Relaxed structures from a DFT study of interstitial Na at the antiphase boundary on (110) in SiC (F-43m)

They can include metastable forms and reference structures, such as a clean host or a free molecule. Learned potentials proposed many of the starting structures, and made any amorphous part.

A guest at one site (C176NaSi176, charge +1), relaxed in r2SCAN:
353
Lattice="6.1609 -8.7129 0 6.1609 8.7129 0 0 0 34.0665" pbc="T T T"
Si 4.622 -6.328 0.684
Si 7.703 -6.328 0.684
C 6.163 -5.24 0.687
Si 1.542 -1.972 0.683
Si 4.622 -1.972 0.682
Si 7.703 -1.972 0.682
Si 10.783 -1.972 0.683
C 3.082 -0.883 0.686
C 6.163 -0.883 0.685
C 9.243 -0.883 0.686
Si 4.622 2.384 0.682
Si 7.703 2.384 0.682
C 3.082 3.473 0.686
C 6.163 3.473 0.686
C 9.243 3.473 0.686
C 6.163 7.829 0.688
Si 6.163 -8.505 2.231
Si 3.082 -4.148 2.23
Si 6.163 -4.148 2.23
Si 9.243 -4.148 2.23
C 4.622 -3.061 2.211
C 7.703 -3.061 2.211
Si 3.082 0.208 2.23
Si 6.163 0.208 2.23
Si 9.243 0.208 2.23
C 1.542 1.295 2.212
C 4.622 1.295 2.211
C 7.703 1.295 2.211
C 10.783 1.295 2.212
Si 6.163 4.564 2.23
C 4.622 5.651 2.211
C 7.703 5.651 2.211
Si 4.622 -6.328 3.744
Si 7.703 -6.328 3.744
Si 1.542 -1.972 3.743
Si 4.622 -1.972 3.743
Si 7.703 -1.972 3.743
Si 10.783 -1.972 3.743
Si 4.622 2.384 3.743
Si 7.703 2.384 3.743
C 6.163 -5.242 3.778
C 3.082 -0.886 3.778
C 6.163 -0.886 3.778
C 9.243 -0.886 3.778
C 3.082 3.47 3.778
C 6.163 3.47 3.778
C 9.243 3.47 3.778
C 6.163 7.827 3.778
Si 6.163 -8.502 5.328
Si 3.082 -4.146 5.328
Si 6.163 -4.146 5.328
Si 9.243 -4.146 5.328
C 4.622 -3.065 5.253
C 7.703 -3.065 5.253
Si 3.082 0.211 5.328
Si 6.163 0.211 5.328
Si 9.243 0.211 5.328
C 1.542 1.291 5.253
C 4.622 1.291 5.253
C 7.703 1.291 5.253
C 10.783 1.291 5.253
Si 6.163 4.567 5.328
C 4.622 5.647 5.253
C 7.703 5.647 5.253
Si 4.622 -6.339 6.774
Si 7.703 -6.339 6.774
Si 1.542 -1.983 6.774
Si 4.622 -1.983 6.774
Si 7.703 -1.983 6.774
Si 10.783 -1.983 6.774
Si 4.622 2.373 6.774
Si 7.703 2.373 6.774
C 6.163 -5.247 6.905
C 3.082 -0.89 6.905
C 6.163 -0.89 6.905
C 9.243 -0.89 6.905
C 3.082 3.466 6.905
C 6.163 3.466 6.905
C 9.243 3.466 6.905
C 6.163 7.822 6.904
C 6.163 -4.559 8.389
C 3.082 -0.203 8.389
C 6.163 -0.203 8.39
C 9.243 -0.203 8.389
C 3.082 4.153 8.389
C 6.163 4.153 8.389
C 9.243 4.153 8.389
C 6.163 8.509 8.388
Si 4.622 -3.466 8.517
Si 7.703 -3.466 8.517
Si 1.542 0.89 8.516
Si 4.623 0.89 8.517
Si 7.703 0.89 8.517
Si 10.783 0.89 8.516
Si 4.623 5.246 8.517
Si 7.703 5.246 8.517
Si 6.163 -5.66 9.963
C 4.623 -2.384 10.042
C 7.703 -2.384 10.042
Si 3.082 -1.304 9.964
Si 6.163 -1.304 9.965
Si 9.243 -1.304 9.964
C 1.542 1.972 10.04
C 4.623 1.972 10.042
C 7.703 1.972 10.042
C 10.784 1.972 10.04
Si 3.082 3.052 9.963
Si 6.163 3.052 9.964
Si 9.243 3.052 9.963
C 4.623 6.328 10.041
C 7.703 6.328 10.041
Si 6.163 7.409 9.962
C 6.163 -4.563 11.517
Si 4.623 -3.478 11.549
Si 7.703 -3.478 11.549
C 3.082 -0.207 11.517
C 6.163 -0.207 11.518
C 9.243 -0.207 11.517
Si 1.542 0.879 11.546
Si 4.623 0.879 11.549
Si 7.703 0.879 11.549
Si 10.784 0.879 11.546
C 3.082 4.149 11.516
C 6.163 4.149 11.517
C 9.243 4.149 11.516
Si 4.623 5.235 11.548
Si 7.703 5.235 11.548
C 6.163 8.506 11.513
Si 6.163 -5.657 13.061
C 4.623 -2.388 13.084
C 7.703 -2.388 13.084
Si 3.083 -1.302 13.061
Si 6.163 -1.301 13.063
Si 9.243 -1.302 13.061
C 1.542 1.969 13.081
C 4.623 1.968 13.085
C 7.703 1.968 13.085
C 10.784 1.969 13.081
Si 3.083 3.055 13.061
Si 6.163 3.055 13.062
Si 9.243 3.055 13.061
C 4.623 6.324 13.082
C 7.703 6.324 13.082
Si 6.163 7.411 13.056
C 6.163 -4.565 14.609
Si 4.623 -3.477 14.611
Si 7.703 -3.477 14.611
C 3.083 -0.21 14.609
C 6.163 -0.21 14.612
C 9.244 -0.21 14.609
Si 1.542 0.878 14.604
Si 4.623 0.879 14.612
Si 7.703 0.879 14.612
Si 10.784 0.878 14.604
C 3.083 4.147 14.608
C 6.163 4.146 14.61
C 9.244 4.147 14.608
Si 4.623 5.235 14.608
Si 7.703 5.235 14.608
C 6.163 8.503 14.599
Si 6.163 -5.657 16.142
Si 3.083 -1.302 16.143
Si 6.163 -1.3 16.148
Si 9.243 -1.302 16.143
C 1.543 1.968 16.143
C 10.784 1.968 16.143
Si 3.083 3.055 16.142
Si 6.163 3.054 16.146
Si 9.243 3.055 16.142
C 4.623 6.324 16.148
C 7.703 6.324 16.148
Si 6.163 7.411 16.13
C 4.624 -2.389 16.153
C 7.703 -2.389 16.153
C 4.623 1.967 16.154
C 7.704 1.967 16.154
C 6.163 -4.569 17.696
Si 4.624 -3.478 17.681
Si 7.703 -3.478 17.681
C 3.083 -0.21 17.695
C 6.163 -0.21 17.7
C 9.244 -0.21 17.695
Si 1.544 0.877 17.663
Si 4.624 0.88 17.685
Si 7.703 0.88 17.685
Si 10.783 0.877 17.663
C 3.083 4.147 17.689
C 6.163 4.145 17.695
C 9.244 4.147 17.689
Si 4.621 5.231 17.674
Si 7.706 5.231 17.674
C 6.163 8.503 17.673
Si 6.163 -5.653 19.233
C 4.625 -2.39 19.221
C 7.702 -2.39 19.221
Si 3.089 -1.31 19.224
Si 6.163 -1.299 19.238
Si 9.238 -1.31 19.224
C 1.553 1.981 19.197
C 4.624 1.967 19.228
C 7.703 1.967 19.228
C 10.774 1.981 19.197
Si 3.094 3.066 19.227
Si 6.163 3.056 19.235
Si 9.233 3.066 19.227
C 4.618 6.315 19.213
C 7.709 6.315 19.213
Si 6.164 7.384 19.183
Si 1.63 0.883 20.677
Si 10.697 0.883 20.677
Si 4.62 5.224 20.74
Si 7.707 5.224 20.74
C 6.164 8.448 20.708
C 6.164 -4.54 20.784
Si 4.615 -3.464 20.754
Si 7.712 -3.464 20.754
C 3.111 -0.222 20.79
C 6.164 -0.211 20.802
C 9.216 -0.222 20.79
Si 4.639 0.884 20.762
Si 7.688 0.884 20.762
C 6.164 4.147 20.796
C 3.085 4.152 20.789
C 9.242 4.152 20.789
C 4.624 -2.387 22.282
C 7.703 -2.387 22.282
C 1.615 2.018 22.298
C 4.634 1.971 22.285
C 7.693 1.971 22.285
C 10.712 2.018 22.298
C 4.598 6.288 22.28
C 7.729 6.288 22.28
Si 6.164 7.252 22.344
Na 6.164 -7.883 22.372
Si 6.164 -5.527 22.367
Si 3.091 -1.307 22.356
Si 6.163 -1.3 22.358
Si 9.236 -1.307 22.356
Si 3.123 3.086 22.36
Si 6.164 3.058 22.358
Si 9.204 3.086 22.36
Si 4.61 -3.442 23.827
Si 7.717 -3.442 23.827
Si 4.643 0.897 23.82
Si 7.684 0.897 23.82
Si 4.623 5.245 23.836
Si 7.704 5.245 23.836
C 6.163 -0.205 23.946
Si 1.674 0.911 23.933
Si 10.653 0.911 23.933
C 6.163 4.154 23.947
C 6.163 -4.517 23.969
C 3.127 -0.229 23.957
C 9.2 -0.229 23.957
C 3.088 4.165 23.96
C 9.239 4.165 23.96
C 6.163 8.494 24.075
C 6.163 -5.246 25.43
C 6.163 -0.887 25.437
C 6.163 3.47 25.438
C 3.087 -0.895 25.453
C 9.24 -0.895 25.453
C 3.094 3.488 25.452
C 9.233 3.488 25.452
C 6.163 7.812 25.495
Si 4.604 -6.307 25.616
Si 7.723 -6.307 25.616
Si 1.544 -1.988 25.592
Si 4.625 -1.98 25.583
Si 7.701 -1.98 25.583
Si 10.783 -1.987 25.592
Si 4.624 2.379 25.575
Si 7.702 2.379 25.575
Si 3.078 -4.137 27.039
Si 6.163 -4.144 27.036
Si 9.248 -4.137 27.039
Si 3.085 0.215 27.035
Si 6.163 0.214 27.025
Si 9.241 0.215 27.035
Si 6.163 4.568 27.031
Si 6.163 -8.499 27.057
C 4.625 -3.064 27.098
C 7.701 -3.064 27.098
C 1.542 1.298 27.112
C 4.623 1.296 27.094
C 7.703 1.296 27.094
C 10.784 1.298 27.112
C 4.624 5.65 27.107
C 7.703 5.65 27.107
Si 4.622 -6.325 28.629
Si 7.704 -6.325 28.629
C 6.163 -5.24 28.579
Si 1.541 -1.969 28.623
Si 4.624 -1.97 28.617
Si 7.702 -1.97 28.617
Si 10.785 -1.969 28.623
C 3.083 -0.884 28.576
C 6.163 -0.883 28.571
C 9.243 -0.884 28.576
Si 4.623 2.386 28.616
Si 7.703 2.386 28.616
C 3.083 3.473 28.578
C 6.163 3.471 28.574
C 9.244 3.473 28.578
C 6.163 7.831 28.592
Si 6.163 -8.503 30.143
Si 3.082 -4.146 30.134
Si 6.163 -4.145 30.135
Si 9.244 -4.146 30.134
C 4.623 -3.059 30.142
C 7.703 -3.059 30.142
Si 3.083 0.21 30.134
Si 6.163 0.21 30.13
Si 9.243 0.21 30.134
C 1.543 1.296 30.15
C 4.623 1.297 30.141
C 7.703 1.297 30.141
C 10.783 1.296 30.15
Si 6.163 4.566 30.132
C 4.623 5.653 30.145
C 7.703 5.653 30.145
Si 4.622 -6.327 31.684
Si 7.704 -6.327 31.685
C 6.163 -5.239 31.67
Si 1.542 -1.971 31.683
Si 4.623 -1.971 31.68
Si 7.703 -1.971 31.68
Si 10.784 -1.971 31.683
C 3.082 -0.883 31.669
C 6.163 -0.882 31.667
C 9.243 -0.883 31.669
Si 4.623 2.385 31.68
Si 7.703 2.385 31.68
C 3.083 3.474 31.67
C 6.163 3.473 31.668
C 9.243 3.474 31.67
C 6.163 7.83 31.675
Si 6.163 -8.505 33.219
Si 3.082 -4.148 33.216
Si 6.163 -4.148 33.216
Si 9.243 -4.148 33.216
C 4.623 -3.06 33.21
C 7.703 -3.06 33.21
Si 3.082 0.208 33.216
Si 6.163 0.208 33.214
Si 9.243 0.208 33.216
C 1.542 1.296 33.213
C 4.622 1.296 33.21
C 7.703 1.296 33.21
C 10.784 1.296 33.213
Si 6.163 4.564 33.215
C 4.623 5.652 33.212
C 7.703 5.652 33.212

A guest at one site (C176NaSi176, charge +1), relaxed in r2SCAN:
353
Lattice="6.1609 -8.7129 0 6.1609 8.7129 0 0 0 34.0665" pbc="T T T"
Si 4.621 -6.329 0.689
Si 7.701 -6.329 0.697
C 6.161 -5.24 0.694
Si 1.54 -1.974 0.689
Si 4.621 -1.973 0.689
Si 7.701 -1.971 0.688
Si 10.781 -1.973 0.689
C 3.08 -0.885 0.694
C 6.161 -0.883 0.69
C 9.241 -0.883 0.69
Si 4.62 2.384 0.689
Si 7.701 2.384 0.687
C 3.08 3.473 0.694
C 6.16 3.472 0.69
C 9.242 3.472 0.69
C 6.161 7.828 0.694
Si 6.161 -8.505 2.238
Si 3.08 -4.148 2.236
Si 6.161 -4.147 2.238
Si 9.241 -4.147 2.238
C 4.621 -3.061 2.217
C 7.701 -3.06 2.216
Si 3.08 0.208 2.238
Si 6.161 0.209 2.235
Si 9.241 0.209 2.235
C 1.54 1.295 2.222
C 4.62 1.295 2.216
C 7.701 1.296 2.215
C 10.782 1.295 2.216
Si 6.161 4.565 2.236
C 4.62 5.652 2.217
C 7.701 5.651 2.217
Si 4.621 -6.327 3.749
Si 1.54 -1.971 3.75
Si 4.621 -1.971 3.749
Si 7.701 -1.97 3.749
Si 10.781 -1.971 3.749
Si 4.62 2.386 3.749
Si 7.701 2.386 3.748
Si 7.701 -6.327 3.752
C 6.161 -5.241 3.784
C 3.08 -0.885 3.784
C 6.161 -0.885 3.782
C 9.241 -0.885 3.782
C 3.08 3.472 3.784
C 6.161 3.471 3.783
C 9.241 3.471 3.783
C 6.161 7.827 3.784
Si 6.161 -8.5 5.334
Si 3.08 -4.144 5.333
Si 6.161 -4.144 5.334
Si 9.241 -4.144 5.334
C 4.621 -3.063 5.258
C 7.701 -3.063 5.258
Si 3.08 0.212 5.334
Si 6.161 0.213 5.333
Si 9.241 0.213 5.333
C 1.54 1.293 5.26
C 4.62 1.293 5.258
C 7.701 1.293 5.257
C 10.782 1.293 5.258
Si 6.161 4.569 5.333
C 4.62 5.649 5.258
C 7.701 5.649 5.258
Si 4.621 -6.337 6.78
Si 7.701 -6.336 6.781
Si 1.54 -1.98 6.78
Si 4.621 -1.98 6.78
Si 7.701 -1.98 6.78
Si 10.781 -1.98 6.78
Si 4.62 2.376 6.78
Si 7.701 2.376 6.78
C 6.161 -5.244 6.91
C 3.08 -0.888 6.91
C 6.161 -0.887 6.91
C 9.241 -0.887 6.91
C 3.08 3.469 6.91
C 6.161 3.469 6.91
C 9.241 3.469 6.91
C 6.161 7.825 6.91
C 6.161 -4.556 8.393
C 3.08 -0.199 8.394
C 6.161 -0.199 8.393
C 9.241 -0.199 8.393
C 3.08 4.157 8.393
C 6.161 4.157 8.394
C 9.241 4.157 8.394
C 6.161 8.513 8.394
Si 4.621 -3.463 8.523
Si 7.701 -3.463 8.522
Si 1.54 0.894 8.523
Si 4.62 0.894 8.523
Si 7.701 0.894 8.523
Si 10.782 0.894 8.523
Si 4.621 5.25 8.523
Si 7.701 5.25 8.523
Si 6.161 -5.656 9.968
C 4.621 -2.379 10.045
C 7.701 -2.379 10.045
Si 3.08 -1.299 9.969
Si 6.161 -1.299 9.969
Si 9.241 -1.299 9.969
C 1.54 1.977 10.045
C 4.621 1.977 10.045
C 7.701 1.977 10.046
C 10.782 1.977 10.045
Si 3.08 3.057 9.968
Si 6.161 3.057 9.969
Si 9.241 3.057 9.969
C 4.621 6.333 10.045
C 7.701 6.333 10.046
Si 6.161 7.414 9.969
C 6.161 -4.558 11.519
C 3.08 -0.202 11.521
C 6.161 -0.201 11.52
C 9.241 -0.201 11.52
C 3.08 4.155 11.519
C 6.161 4.155 11.521
C 9.241 4.155 11.521
C 6.161 8.511 11.521
Si 4.621 -3.472 11.553
Si 7.701 -3.472 11.552
Si 1.54 0.884 11.553
Si 4.621 0.884 11.553
Si 7.701 0.885 11.554
Si 10.782 0.884 11.553
Si 4.621 5.241 11.553
Si 7.701 5.241 11.554
Si 6.161 -5.651 13.064
C 4.621 -2.381 13.087
C 7.701 -2.381 13.086
Si 3.08 -1.295 13.066
Si 6.161 -1.295 13.066
Si 9.241 -1.295 13.066
C 1.54 1.975 13.086
C 4.621 1.975 13.087
C 7.701 1.975 13.088
C 10.782 1.975 13.087
Si 3.08 3.061 13.064
Si 6.161 3.062 13.067
Si 9.241 3.062 13.067
C 4.621 6.331 13.087
C 7.701 6.331 13.088
Si 6.161 7.418 13.066
C 6.161 -4.558 14.608
Si 4.621 -3.47 14.613
Si 7.701 -3.47 14.611
C 3.081 -0.203 14.612
C 6.161 -0.202 14.612
C 9.241 -0.202 14.612
Si 1.54 0.885 14.612
Si 4.621 0.886 14.613
Si 7.701 0.887 14.615
Si 10.782 0.886 14.613
C 3.081 4.155 14.608
C 6.161 4.154 14.613
C 9.242 4.154 14.613
Si 4.621 5.243 14.613
Si 7.701 5.242 14.616
C 6.161 8.51 14.612
Si 6.161 -5.65 16.14
Si 3.08 -1.293 16.148
Si 6.161 -1.292 16.147
Si 9.242 -1.292 16.147
Si 3.081 3.063 16.14
Si 6.161 3.064 16.15
Si 9.241 3.064 16.15
Si 6.161 7.419 16.148
C 4.621 -2.38 16.153
C 7.701 -2.379 16.151
C 1.54 1.976 16.15
C 4.621 1.975 16.153
C 7.701 1.976 16.156
C 10.782 1.975 16.153
C 4.621 6.333 16.153
C 7.701 6.331 16.156
C 6.161 -4.557 17.684
Si 4.62 -3.469 17.68
Si 7.701 -3.468 17.676
C 3.08 -0.201 17.696
C 6.162 -0.201 17.696
C 9.241 -0.201 17.696
Si 1.54 0.886 17.677
Si 4.621 0.886 17.681
Si 7.701 0.888 17.686
Si 10.781 0.886 17.681
C 3.08 4.156 17.684
C 6.161 4.155 17.699
C 9.242 4.155 17.699
Si 4.622 5.244 17.68
Si 7.701 5.243 17.686
C 6.162 8.512 17.696
Si 6.16 -5.652 19.207
C 4.619 -2.377 19.218
C 7.701 -2.38 19.217
Si 3.08 -1.294 19.23
Si 6.161 -1.292 19.23
Si 9.242 -1.292 19.23
C 1.54 1.975 19.216
C 4.62 1.976 19.22
C 7.701 1.977 19.226
C 10.782 1.976 19.22
Si 3.082 3.061 19.207
Si 6.162 3.064 19.235
Si 9.241 3.064 19.235
C 4.623 6.336 19.218
C 7.701 6.332 19.227
Si 6.162 7.419 19.23
Si 4.609 -3.458 20.743
Si 7.701 -3.46 20.742
Si 1.541 0.868 20.732
Si 4.627 0.879 20.74
Si 10.776 0.879 20.74
Si 4.633 5.255 20.743
C 6.152 -4.542 20.752
C 3.084 -0.205 20.792
C 6.161 -0.197 20.786
C 9.242 -0.197 20.786
Si 7.701 0.891 20.754
C 3.09 4.171 20.752
C 6.162 4.157 20.797
C 9.24 4.157 20.797
Si 7.701 5.245 20.756
C 6.158 8.508 20.792
Si 6.068 -5.644 22.238
C 7.701 -2.338 22.242
C 1.54 1.941 22.245
Si 3.174 3.068 22.238
C 4.621 -2.376 22.267
Si 3.085 -1.307 22.339
Si 6.15 -1.275 22.339
Si 9.253 -1.275 22.339
C 4.65 1.964 22.265
C 7.701 1.974 22.279
C 10.753 1.964 22.265
Si 6.178 3.065 22.349
Si 9.225 3.065 22.349
C 4.621 6.337 22.267
C 7.701 6.331 22.279
Si 6.157 7.406 22.339
Si 4.564 -3.415 23.816
Si 7.701 -3.292 23.804
Si 1.541 0.763 23.84
Si 4.619 0.9 23.811
Si 7.701 0.903 23.811
Si 10.784 0.9 23.811
Si 4.678 5.298 23.816
Si 7.701 5.255 23.812
Na 7.701 -5.626 23.918
C 6.094 -4.45 23.938
C 3.102 -0.236 23.945
C 6.159 -0.191 23.941
C 9.244 -0.191 23.941
C 6.172 4.157 23.939
C 9.231 4.157 23.939
C 3.148 4.263 23.938
C 6.14 8.477 23.945
C 6.15 -0.869 25.438
C 9.253 -0.869 25.438
C 6.164 3.474 25.43
C 9.239 3.474 25.43
C 6.149 -5.243 25.479
C 3.075 -0.886 25.456
C 3.092 3.47 25.479
C 6.167 7.827 25.456
Si 4.614 -6.334 25.569
Si 1.54 -1.99 25.579
Si 4.614 -1.97 25.583
Si 10.788 -1.97 25.583
Si 7.701 -1.931 25.6
Si 4.628 2.379 25.569
Si 7.701 2.379 25.564
Si 7.701 -6.468 25.809
Si 3.082 -4.146 27.024
Si 6.16 -4.137 27.045
Si 9.242 -4.137 27.045
Si 6.159 0.222 27.028
Si 9.244 0.222 27.028
Si 6.16 4.567 27.024
Si 6.14 -8.529 27.061
C 4.623 -3.061 27.098
C 7.701 -3.055 27.092
Si 3.102 0.184 27.061
C 4.616 1.299 27.097
C 7.701 1.3 27.091
C 10.787 1.299 27.097
C 7.701 5.647 27.099
C 4.619 5.651 27.098
C 1.54 1.221 27.249
Si 4.622 -6.326 28.621
C 6.165 -5.24 28.591
Si 1.54 -1.982 28.624
Si 4.628 -1.98 28.625
Si 7.701 -1.967 28.619
Si 10.775 -1.98 28.625
C 3.088 -0.902 28.595
C 6.161 -0.882 28.573
C 9.242 -0.882 28.573
Si 4.62 2.387 28.621
Si 7.701 2.387 28.614
C 3.076 3.473 28.591
C 6.159 3.472 28.573
C 9.243 3.472 28.573
C 6.153 7.81 28.595
Si 7.701 -6.324 28.694
Si 6.158 -8.51 30.149
Si 3.082 -4.151 30.135
Si 6.162 -4.146 30.147
Si 9.24 -4.146 30.147
C 7.701 -3.058 30.146
Si 3.083 0.203 30.149
Si 6.161 0.21 30.134
Si 9.241 0.21 30.134
C 4.619 1.295 30.146
C 7.701 1.297 30.141
C 10.783 1.295 30.146
Si 6.16 4.562 30.135
C 7.701 5.647 30.149
C 4.624 -3.065 30.151
C 1.54 1.288 30.188
C 4.618 5.648 30.151
Si 4.621 -6.329 31.686
Si 7.701 -6.33 31.71
C 6.162 -5.241 31.68
Si 1.54 -1.976 31.688
Si 4.622 -1.974 31.688
Si 7.701 -1.97 31.685
Si 10.78 -1.974 31.688
C 3.081 -0.888 31.68
C 6.161 -0.882 31.671
C 9.242 -0.882 31.671
Si 4.62 2.384 31.686
Si 7.701 2.384 31.682
C 3.079 3.472 31.68
C 6.16 3.471 31.671
C 9.242 3.471 31.671
C 6.16 7.825 31.68
Si 6.161 -8.507 33.226
Si 3.081 -4.15 33.22
Si 6.161 -4.148 33.225
Si 9.241 -4.148 33.225
C 4.621 -3.062 33.217
C 7.701 -3.06 33.215
Si 3.081 0.205 33.226
Si 6.161 0.208 33.219
Si 9.241 0.208 33.219
C 1.54 1.292 33.231
C 4.62 1.295 33.216
C 7.701 1.295 33.213
C 10.782 1.295 33.216
Si 6.16 4.563 33.22
C 7.701 5.649 33.216
C 4.62 5.651 33.217
